Relaxed surfaces of InSe (P-3m1)

Miller indices refer to the conventional cell with roughly a = 4.0 Å, c = 8.3 Å. A slab's termination, or an adsorbate's site, needn't be the most stable one. Unless it was free, the lattice is the bulk crystal's, which may come from another functional.

A (0001) slab (4 In and 4 Se atoms), relaxed in r2SCAN+rVV10:
8
Lattice="4.0304 0 0 -2.0152 3.4904 0 0 0 28.0082" pbc="T T F"
Se 2.015 1.163 7.193
In 0 0 8.455
In 0 0 11.24
Se 0 2.327 12.502
Se 2.015 1.163 15.506
In 0 0 16.768
In 0 0 19.553
Se 0 2.327 20.815
